Relaxed structures: Pm-3m LaPd3(110) on I4/mcm Mo5Ge3(110)

4 cells of LaPd3(110) on 3 of Mo5Ge3(110), with [1-1-1] along [1-1-1]; the film is strained by +2.5% and +1.8% in the plane and −1.5% along its normal. The learned potential PET-MAD placed the film on the substrate, for up to three pairs of terminations. DFT then relaxed up to 6 Å on each side of the interface, with the rest of the substrate held and the rest of the film rigid, and the same atoms of each slab alone.

The interface (36 Ge, 16 La, 60 Mo and 48 Pd atoms), relaxed in r2SCAN+rVV10:
160
Lattice="-2.4765 6.952 0 -12.3824 -6.952 0 0 0 38.4" pbc="T T F"
Ge -11.152 0 6.839
Ge -6.199 0 6.839
Ge -1.246 0 6.839
Ge -12.373 -3.48 7.605
Ge -7.42 -3.48 7.605
Ge -4.944 3.472 7.605
Mo -9.883 -4.858 7.85
Mo -7.407 2.094 7.85
Mo -2.454 2.094 7.85
Mo -9.927 -2.092 7.853
Mo -4.974 -2.092 7.853
Mo -2.497 4.86 7.853
Mo -12.266 -5.863 8.766
Mo -12.498 -1.093 8.774
Mo -7.545 -1.093 8.774
Mo -2.592 -1.093 8.774
Mo -9.79 1.089 8.766
Mo -4.837 1.089 8.766
Mo -13.605 -3.487 10.097
Mo -11.161 -3.465 10.1
Mo -8.652 -3.487 10.097
Mo -6.208 -3.465 10.1
Mo -6.175 3.465 10.097
Mo -3.732 3.487 10.1
Ge -9.944 -1.114 10.162
Ge -4.991 -1.114 10.162
Ge -12.346 1.117 10.162
Ge -7.393 1.117 10.162
Ge -2.44 1.117 10.162
Ge -2.515 5.838 10.162
Mo -12.38 -5.883 11.484
Mo -12.388 -1.068 11.483
Mo -7.435 -1.068 11.483
Mo -2.482 -1.068 11.483
Mo -9.904 1.069 11.484
Mo -4.951 1.069 11.484
Mo -9.906 -4.817 12.535
Ge -12.382 -3.476 12.454
Ge -7.429 -3.476 12.454
Mo -9.906 -2.135 12.535
Mo -4.953 -2.135 12.535
Mo -7.429 2.135 12.535
Mo -2.477 2.135 12.535
Ge -4.953 3.476 12.454
Mo -2.477 4.817 12.535
Ge -13.621 0 13.594
Ge -11.144 0 13.594
Ge -8.668 0 13.594
Ge -6.191 0 13.594
Ge -3.715 0 13.594
Ge -1.238 0 13.594
Mo -12.382 -4.817 14.653
Ge -9.906 -3.476 14.735
Mo -12.382 -2.135 14.653
Mo -7.429 -2.135 14.653
Mo -9.906 2.135 14.653
Mo -4.953 2.135 14.653
Ge -7.429 3.476 14.735
Ge -2.477 3.476 14.735
Mo -4.953 4.817 14.653
Mo -9.881 -1.055 15.713
Mo -4.924 -1.082 15.733
Mo -12.399 1.092 15.692
Mo -7.438 1.069 15.715
Mo -2.506 1.068 15.717
Mo -2.462 5.892 15.725
Ge -12.359 -1.085 17.014
Ge -7.419 -1.123 17.038
Ge -12.418 -5.82 17.072
Mo -11.128 -3.462 17.066
Mo -8.699 -3.461 17.075
Ge -2.445 -1.107 17.075
Ge -4.954 1.121 17.052
Ge -9.901 1.154 17.067
Mo -8.655 3.461 17.075
Mo -6.216 3.464 17.086
Mo -3.694 3.477 17.107
Mo -1.265 3.492 17.101
Mo -4.943 -1.121 18.369
Mo -9.894 -1.039 18.391
Mo -7.366 1.038 18.433
Mo -12.353 1.119 18.373
Mo -2.522 1.128 18.433
Mo -2.462 5.852 18.406
Mo -7.506 -2.251 19.328
Mo -12.424 -2.132 19.285
Mo -12.32 -4.756 19.376
Mo -9.926 2.131 19.443
Mo -4.985 2.156 19.385
Mo -4.967 4.709 19.352
Ge -7.5 3.356 19.515
Ge -9.983 -3.333 19.551
Ge -2.484 3.457 19.671
Ge -8.676 0.018 20.427
Ge -13.398 0.1 20.407
Ge -3.706 -0.158 20.509
Pd -1.204 0.037 20.634
Pd -6.217 -0.424 20.86
Pd -9.64 -4.911 21.327
Pd -4.432 -2.484 21.54
Pd -1.844 5.083 21.507
Pd -3.369 2.004 21.576
Pd -11.898 -3.154 21.671
Pd -6.983 -3.253 21.857
Pd -9.879 1.03 22.271
La -9.375 -2.045 22.707
La -6.858 1.626 22.664
Pd -12.08 -0.537 22.757
La -4.366 4.843 22.855
La -12.024 -5.689 23.013
Pd -4.324 -0.169 22.991
Pd -1.748 3.138 23.268
Pd -6.695 -1.286 24.097
Pd -9.336 -4.772 24.203
Pd -4.346 2.296 24.348
Pd -6.786 4.027 24.337
Pd -11.677 -3.005 24.437
Pd -14.32 -1.242 24.427
Pd -1.966 0.488 24.439
Pd -8.937 0.275 24.595
La -9.32 3.081 25.602
Pd -9.252 -2.24 25.735
La -11.719 -0.361 25.722
Pd -6.743 1.479 25.732
Pd -11.748 -5.596 25.846
La -4.417 -0.362 25.85
Pd -4.375 4.861 25.794
La -1.878 3.12 25.944
Pd -9.3 -4.713 27.26
Pd -11.784 -2.968 27.256
Pd -14.253 -1.237 27.26
Pd -6.823 -1.237 27.26
Pd -9.308 0.508 27.256
Pd -1.878 0.508 27.256
Pd -4.347 2.239 27.26
Pd -6.831 3.984 27.256
La -11.786 -5.578 28.669
La -9.309 -2.102 28.669
La -6.833 1.374 28.669
La -4.356 4.85 28.669
Pd -11.784 -0.363 28.778
Pd -4.354 -0.363 28.778
Pd -9.307 3.113 28.778
Pd -1.878 3.113 28.778
Pd -9.256 -4.746 30.245
Pd -11.832 -2.935 30.241
Pd -14.209 -1.27 30.245
Pd -6.779 -1.27 30.245
Pd -9.356 0.541 30.241
Pd -1.927 0.541 30.241
Pd -4.303 2.206 30.245
Pd -6.88 4.017 30.241
Pd -11.784 -5.582 31.415
Pd -9.307 -2.106 31.415
Pd -6.831 1.37 31.415
Pd -4.354 4.846 31.415
La -11.782 -0.361 31.613
La -4.353 -0.361 31.613
La -9.306 3.115 31.613
La -1.876 3.115 31.613

The strained slab of Pm-3m LaPd3(110) alone (16 La and 48 Pd atoms), relaxed in r2SCAN+rVV10:
64
Lattice="-2.4765 6.952 0 -12.3824 -6.952 0 0 0 23.04" pbc="T T F"
Pd -9.193 -4.785 6.569
Pd -11.887 -2.911 6.569
Pd -14.146 -1.31 6.569
Pd -6.716 -1.309 6.569
Pd -9.41 0.565 6.569
Pd -1.981 0.565 6.569
Pd -4.24 2.167 6.569
Pd -6.934 4.041 6.569
La -11.778 -5.587 7.598
La -9.302 -2.111 7.598
La -6.825 1.365 7.598
La -4.348 4.841 7.598
Pd -11.778 -0.372 7.785
Pd -4.349 -0.372 7.785
Pd -9.302 3.104 7.785
Pd -1.872 3.104 7.785
Pd -9.346 -4.691 9.267
Pd -11.729 -3.006 9.266
Pd -14.299 -1.215 9.267
Pd -6.87 -1.215 9.267
Pd -9.253 0.47 9.266
Pd -1.823 0.47 9.266
Pd -4.393 2.261 9.267
Pd -6.776 3.946 9.266
Pd -11.775 -5.587 10.636
Pd -9.299 -2.111 10.636
La -11.776 -0.372 10.621
La -4.346 -0.372 10.621
Pd -6.822 1.365 10.636
La -9.299 3.104 10.621
La -1.87 3.104 10.621
Pd -4.346 4.841 10.636
Pd -9.293 -4.722 12.106
Pd -11.777 -2.977 12.102
Pd -14.245 -1.246 12.106
Pd -6.816 -1.246 12.106
Pd -9.3 0.499 12.102
Pd -1.871 0.499 12.102
Pd -4.34 2.23 12.106
Pd -6.824 3.975 12.102
La -11.779 -5.588 13.515
La -9.302 -2.112 13.515
La -6.825 1.364 13.515
La -4.349 4.84 13.515
Pd -11.777 -0.372 13.623
Pd -4.347 -0.372 13.623
Pd -9.3 3.104 13.623
Pd -1.871 3.104 13.623
Pd -9.248 -4.755 15.091
Pd -11.825 -2.944 15.087
Pd -14.201 -1.279 15.091
Pd -6.772 -1.279 15.091
Pd -9.349 0.532 15.087
Pd -1.919 0.532 15.087
Pd -4.295 2.197 15.091
Pd -6.872 4.008 15.087
Pd -11.777 -5.591 16.26
Pd -9.3 -2.115 16.26
Pd -6.824 1.361 16.26
Pd -4.347 4.837 16.26
La -11.775 -0.37 16.459
La -4.345 -0.37 16.459
La -9.298 3.106 16.459
La -1.869 3.106 16.459

The interface (36 Ge, 16 La, 60 Mo and 48 Pd atoms), relaxed in r2SCAN+rVV10:
160
Lattice="-2.4765 6.952 0 -12.3824 -6.952 0 0 0 38.4" pbc="T T F"
Ge -13.625 -0.001 6.957
Ge -11.149 0.004 6.962
Ge -8.672 -0.001 6.957
Ge -6.196 0.004 6.962
Ge -3.719 -0.001 6.957
Ge -1.243 0.004 6.962
Ge -12.377 -3.477 7.923
Ge -7.424 -3.477 7.923
Ge -4.947 3.475 7.923
Mo -9.906 -4.858 8.077
Mo -9.905 -2.093 8.078
Mo -4.952 -2.093 8.078
Mo -7.43 2.094 8.077
Mo -2.477 2.094 8.077
Mo -2.476 4.859 8.078
Mo -12.384 -5.842 9.06
Mo -12.381 -1.109 9.065
Mo -7.428 -1.109 9.065
Mo -2.475 -1.109 9.065
Mo -9.908 1.11 9.06
Mo -4.955 1.11 9.06
Mo -13.61 -3.477 10.398
Mo -11.158 -3.475 10.399
Mo -8.657 -3.477 10.398
Mo -6.205 -3.475 10.399
Ge -9.905 -1.115 10.423
Ge -4.952 -1.115 10.423
Ge -12.386 1.118 10.424
Ge -7.433 1.118 10.424
Ge -2.48 1.118 10.424
Mo -6.181 3.475 10.398
Mo -3.729 3.477 10.399
Ge -2.475 5.837 10.423
Mo -12.384 -5.882 11.776
Mo -12.383 -1.07 11.774
Mo -7.43 -1.07 11.774
Mo -2.477 -1.07 11.774
Mo -9.908 1.07 11.776
Mo -4.955 1.07 11.776
Ge -12.382 -3.476 12.736
Ge -7.429 -3.476 12.736
Ge -4.953 3.476 12.736
Mo -9.906 -4.817 12.818
Mo -9.906 -2.135 12.818
Mo -4.953 -2.135 12.818
Mo -7.429 2.135 12.818
Mo -2.477 2.135 12.818
Mo -2.477 4.817 12.818
Ge -13.621 0 13.877
Ge -11.144 0 13.877
Ge -8.668 0 13.877
Ge -6.191 0 13.877
Ge -3.715 0 13.877
Ge -1.238 0 13.877
Mo -7.44 -2.111 14.936
Mo -4.932 2.15 14.936
Mo -4.95 4.836 14.933
Mo -12.363 -4.823 14.95
Ge -9.91 -3.462 15.015
Mo -12.385 -2.129 15.008
Mo -9.893 2.144 14.96
Ge -7.429 3.484 15.002
Ge -2.442 3.493 15.042
Mo -9.889 -1.053 16.038
Mo -4.915 -1.054 15.976
Mo -12.387 1.079 16.013
Mo -7.451 1.085 15.995
Mo -2.475 1.09 15.992
Mo -2.446 5.914 16.014
Mo -8.652 -3.444 17.334
Mo -6.155 -3.413 17.344
Ge -2.398 -1.088 17.318
Ge -9.921 1.141 17.341
Ge -4.926 1.121 17.277
Mo -6.194 3.489 17.338
Ge -12.422 -5.786 17.363
Mo -13.616 -3.464 17.449
Mo -11.1 -3.468 17.396
Ge -12.366 -1.09 17.395
Ge -7.403 -1.089 17.359
Mo -3.696 3.502 17.37
Mo -4.78 -1.05 18.656
Mo -9.933 -1.045 18.72
Mo -12.428 1.124 18.674
Mo -2.493 1.096 18.731
Mo -7.46 1.172 18.678
Mo -2.429 5.927 18.677
Mo -9.773 2.341 19.542
Mo -5.083 2.265 19.487
Mo -12.287 -2.406 19.584
Mo -5.014 4.895 19.646
Mo -7.429 -1.987 19.708
Mo -12.178 -5.009 19.778
Ge -9.715 -3.377 19.812
Ge -2.569 3.532 19.865
Ge -7.473 3.625 19.9
Pd -6.075 0.021 20.758
Pd -1.324 0.055 21.102
Pd -8.803 0.158 21.079
Pd -13.993 -1.486 21.322
Pd -11.405 1.734 21.463
Pd -3.607 1.696 21.487
Pd -11.026 -3.578 21.828
Pd -5.881 3.232 21.776
Pd -8.533 -2.32 22.363
Pd -11.419 -6.116 22.643
La -3.929 -0.911 22.622
La -11.286 -0.814 22.581
La -8.803 2.727 22.712
Pd -3.79 4.598 22.706
La -1.365 2.764 22.789
Pd -6.436 0.959 23.093
Pd -8.887 0.088 24.149
Pd -13.785 -1.59 24.227
Pd -6.391 -1.644 24.214
Pd -1.481 0.127 24.157
Pd -11.333 1.842 24.211
Pd -3.925 1.85 24.235
Pd -11.46 -3.267 24.411
Pd -6.489 3.635 24.38
La -11.345 -5.966 25.632
La -8.876 -2.496 25.586
Pd -11.314 -0.697 25.627
Pd -3.906 -0.725 25.627
Pd -8.916 2.701 25.649
La -3.918 4.489 25.638
Pd -1.486 2.7 25.684
La -6.393 0.964 25.781
Pd -11.343 -3.364 27.131
Pd -13.827 -1.618 27.127
Pd -6.398 -1.618 27.127
Pd -8.866 0.112 27.131
Pd -1.437 0.112 27.131
Pd -11.351 1.858 27.127
Pd -3.921 1.858 27.127
Pd -6.39 3.588 27.131
La -11.352 -0.753 28.541
La -3.923 -0.753 28.541
La -8.876 2.723 28.541
La -1.446 2.723 28.541
Pd -11.35 -5.966 28.649
Pd -8.874 -2.49 28.649
Pd -6.397 0.986 28.649
Pd -3.921 4.462 28.649
Pd -11.298 -3.397 30.116
Pd -13.875 -1.585 30.113
Pd -6.446 -1.585 30.113
Pd -8.822 0.079 30.116
Pd -1.393 0.079 30.116
Pd -11.399 1.891 30.113
Pd -3.97 1.891 30.113
Pd -6.346 3.555 30.116
Pd -11.35 -0.757 31.286
Pd -3.921 -0.757 31.286
Pd -8.874 2.719 31.286
Pd -1.444 2.719 31.286
La -11.348 -5.964 31.484
La -8.872 -2.488 31.484
La -6.395 0.988 31.484
La -3.919 4.464 31.484

The interface (36 Ge, 16 La, 60 Mo and 48 Pd atoms), relaxed in r2SCAN+rVV10:
160
Lattice="-2.4765 6.952 0 -12.3824 -6.952 0 0 0 38.4" pbc="T T F"
Ge -12.375 -3.477 7.073
Ge -7.422 -3.477 7.073
Ge -4.946 3.475 7.073
Mo -9.903 -4.676 7.353
Mo -9.9 -2.273 7.355
Mo -4.947 -2.273 7.355
Mo -7.426 2.276 7.353
Mo -2.473 2.276 7.353
Mo -2.471 4.679 7.355
Mo -12.38 -5.799 8.251
Mo -12.379 -1.151 8.255
Mo -7.426 -1.151 8.255
Mo -2.474 -1.151 8.255
Mo -9.904 1.153 8.251
Mo -4.951 1.153 8.251
Mo -13.612 -3.477 9.536
Mo -11.158 -3.475 9.535
Mo -8.659 -3.477 9.536
Mo -6.205 -3.475 9.535
Mo -6.182 3.475 9.536
Mo -3.729 3.477 9.535
Ge -9.906 -1.097 9.563
Ge -4.953 -1.097 9.563
Ge -12.386 1.099 9.563
Ge -7.433 1.099 9.563
Ge -2.481 1.099 9.563
Ge -2.477 5.855 9.563
Mo -12.385 -5.869 10.893
Mo -12.382 -1.083 10.892
Mo -7.429 -1.083 10.892
Mo -2.476 -1.083 10.892
Mo -9.908 1.083 10.893
Mo -4.955 1.083 10.893
Mo -9.906 -4.813 11.943
Ge -12.384 -3.475 11.897
Ge -7.431 -3.475 11.897
Mo -9.906 -2.14 11.944
Mo -4.953 -2.14 11.944
Mo -7.429 2.139 11.943
Mo -2.476 2.139 11.943
Ge -4.954 3.477 11.897
Mo -2.476 4.812 11.944
Ge -13.621 0 13.02
Ge -11.144 0 13.02
Ge -8.668 0 13.02
Ge -6.191 0 13.02
Ge -3.715 0 13.02
Ge -1.238 0 13.02
Mo -12.382 -4.817 14.079
Mo -12.382 -2.135 14.079
Mo -7.429 -2.135 14.079
Mo -9.906 2.135 14.079
Mo -4.953 2.135 14.079
Mo -4.953 4.817 14.079
Ge -9.906 -3.476 14.16
Ge -7.429 3.476 14.16
Ge -2.477 3.476 14.16
Mo -4.929 -1.068 15.148
Mo -9.876 -1.05 15.135
Mo -7.459 1.05 15.135
Mo -12.407 1.067 15.148
Mo -2.494 1.054 15.149
Mo -2.459 5.898 15.149
Ge -12.405 -5.788 16.504
Mo -11.126 -3.451 16.529
Mo -8.692 -3.482 16.509
Ge -7.41 -1.151 16.49
Ge -2.454 -1.164 16.504
Ge -12.369 -1.107 16.463
Ge -4.966 1.107 16.463
Ge -9.925 1.15 16.489
Mo -8.643 3.482 16.509
Mo -6.209 3.451 16.529
Mo -3.693 3.466 16.502
Mo -1.26 3.486 16.502
Mo -9.858 -1.099 17.805
Mo -4.903 -1.14 17.826
Mo -2.501 1.041 17.824
Mo -12.432 1.141 17.824
Mo -7.477 1.098 17.805
Mo -2.452 5.912 17.824
Mo -7.43 -2.205 18.846
Mo -12.43 -2.142 18.788
Mo -4.905 2.141 18.788
Mo -9.904 2.204 18.846
Mo -12.374 -4.742 18.913
Ge -2.476 3.476 18.9
Mo -4.961 4.741 18.912
Ge -9.886 -3.4 18.985
Ge -7.449 3.399 18.984
Ge -11.184 -0.119 19.796
Ge -6.15 0.119 19.799
Ge -8.667 -0.002 19.94
Ge -1.238 0 19.917
Ge -3.744 -0.168 20.017
Ge -13.59 0.169 20.018
Pd -2.547 1.862 20.794
Pd -2.405 5.091 20.794
Pd -10.052 -4.597 21.086
Pd -4.804 -2.352 21.082
Pd -12.428 -3.033 21.268
Pd -4.908 3.033 21.268
Pd -7.106 -1.106 21.588
Pd -10.229 1.105 21.585
Pd -12.634 -0.427 22.332
Pd -4.703 0.428 22.331
La -9.924 -1.852 22.465
La -7.414 1.854 22.464
La -12.434 -5.4 22.688
Pd -7.434 -3.477 22.702
La -4.902 5.4 22.688
Pd -2.478 3.476 22.921
Pd -9.869 -4.433 24.003
Pd -4.994 -2.518 23.999
Pd -12.318 -2.699 24.113
Pd -5.02 2.7 24.113
Pd -7.542 -0.815 24.199
Pd -9.798 0.816 24.197
Pd -2.52 0.913 24.157
Pd -2.435 6.039 24.159
Pd -9.928 -1.802 25.486
La -12.324 -0.022 25.472
La -5.014 0.023 25.471
Pd -7.41 1.802 25.485
Pd -12.347 -5.246 25.557
La -7.431 -3.476 25.552
La -2.478 3.476 25.643
Pd -4.991 5.246 25.557
Pd -9.902 -4.35 27.001
Pd -12.386 -2.604 26.997
Pd -4.957 -2.604 26.997
Pd -7.425 -0.874 27.001
Pd -9.909 0.872 26.997
Pd -2.48 0.872 26.997
Pd -4.949 2.602 27.001
Pd -2.472 6.078 27.001
La -12.388 -5.215 28.41
La -9.911 -1.739 28.41
La -7.435 1.737 28.41
La -4.958 5.213 28.41
Pd -7.433 -3.476 28.519
Pd -12.386 0 28.519
Pd -4.956 0 28.519
Pd -2.48 3.476 28.519
Pd -9.857 -4.383 29.986
Pd -12.434 -2.571 29.982
Pd -5.005 -2.571 29.982
Pd -7.381 -0.907 29.986
Pd -9.958 0.905 29.982
Pd -2.529 0.905 29.982
Pd -4.904 2.569 29.986
Pd -2.428 6.045 29.986
Pd -12.386 -5.219 31.155
Pd -9.909 -1.743 31.155
Pd -7.433 1.733 31.155
Pd -4.956 5.209 31.155
La -7.431 -3.474 31.354
La -12.384 0.002 31.354
La -4.954 0.002 31.354
La -2.478 3.478 31.354
